Relaxed point defects in RuP2O6 (C2/c)

Each is one defect in a periodic cell, named by the atoms that it adds and removes. Nearby atoms may have rearranged, and its site needn't be the most stable one. Unless it was free, the lattice is the bulk crystal's, which may come from another functional.

One Ru vacancy (O72P24Ru11, net moment 2 μB), relaxed in r2SCAN:
107
Lattice="-4.6414 0 8.8614 2.3695 0 17.8531 10.4675 12.5066 -8.7963" pbc="T T T"
O 9.586 11.496 -7.999
O 9.004 11.488 -5.217
P 8.397 10.332 -4.567
O 7.214 10.497 -3.62
Ru 7.005 12.045 -2.154
O 3.198 4.786 -1.401
O 8.981 11.819 -1.424
O 5.657 7.442 -1.26
O 6.796 10.522 -0.656
Ru 8.756 10.435 0.11
P 5.591 10.328 0.256
O 1.379 3.02 0.561
O 4.866 6.178 0.764
O 6.005 9.259 1.369
O 2.681 4.881 1.532
O 8.464 11.915 1.51
O 8.489 9.021 1.664
P 1.386 4.101 1.763
P 7.184 8.272 1.808
O 0.776 0.572 2.726
P 7.95 12.472 2.781
O 1.14 3.535 3.072
O 6.88 7.741 3.137
O 3.343 9.225 3.21
O 4.447 6.203 3.729
O 2.117 7.12 3.864
O 7.975 11.357 3.949
Ru 6.41 6.26 4.522
P 3.265 6.368 4.675
P 9.09 10.564 4.739
O 4.904 9.581 5.106
O 2.658 5.212 5.326
O 8.456 9.38 5.329
O 2.677 2.185 5.39
O 0.055 0.659 5.833
O 3.677 7.475 5.76
O 9.537 11.585 5.888
O 6.159 7.67 6.083
O 0.418 3.621 6.179
P -0.93 4.229 6.189
P 4.861 8.437 6.222
Ru 2.356 3.699 6.717
Ru 8.172 7.875 6.752
P -0.191 0.093 7.142
O 4.545 8.951 7.561
O 6.819 11.587 7.654
O 2.075 5.204 8.108
O 2.133 2.158 8.18
O 7.909 9.372 8.179
O -0.185 1.174 8.344
O 5.649 5.366 8.39
P 1.429 6.372 8.714
P 7.253 10.545 8.762
P 0.93 1.982 9.108
P 6.778 6.155 9.2
O 2.551 7.145 9.532
O 8.382 11.335 9.572
O 0.303 3.162 9.707
O 6.075 10.346 9.717
O 6.122 7.328 9.783
O 1.389 0.946 10.25
O 3.576 3.499 10.408
P 8.376 12.447 10.712
Ru 0.016 4.655 11.125
Ru 5.859 8.826 11.21
P 3.319 4.083 11.733
P 9.171 8.263 11.74
O 2.015 4.862 11.835
O 7.872 9.03 11.879
O -1.448 1.044 12.042
O 8.123 11.905 12.048
O 4.494 5.115 12.074
O -0.26 3.191 12.567
O 5.576 7.321 12.633
O 5.653 10.38 12.672
O 3.304 3.06 12.94
P -0.937 2.036 13.18
P 4.941 6.136 13.223
Ru 7.621 10.441 13.44
O 0.26 1.133 13.819
O 6.057 5.344 14.013
O 3.737 6.32 14.151
O 1.267 4.795 14.775
O 7.151 8.96 14.825
P 0.244 0.111 15.025
O 7.375 11.839 14.989
P 1.014 4.253 16.111
P 6.847 8.429 16.154
O -0.309 3.513 16.275
O 5.542 7.679 16.298
O -0.012 0.695 16.35
O 2.175 3.248 16.509
O 3.315 6.355 17.106
O 6.839 9.556 17.291
P 2.634 2.212 17.65
Ru -0.539 2.097 17.81
Ru 5.275 6.266 17.852
O 1.431 2.035 18.579
O 2.571 5.114 19.169
O -0.768 0.681 19.344
O 4.844 7.75 19.263
Ru 1.208 0.495 20.041
O 0.887 2.009 21.368
P -0.14 2.157 22.439
O -0.817 1.003 23.052
O 0.37 3.15 23.578
O -1.38 1.032 25.913
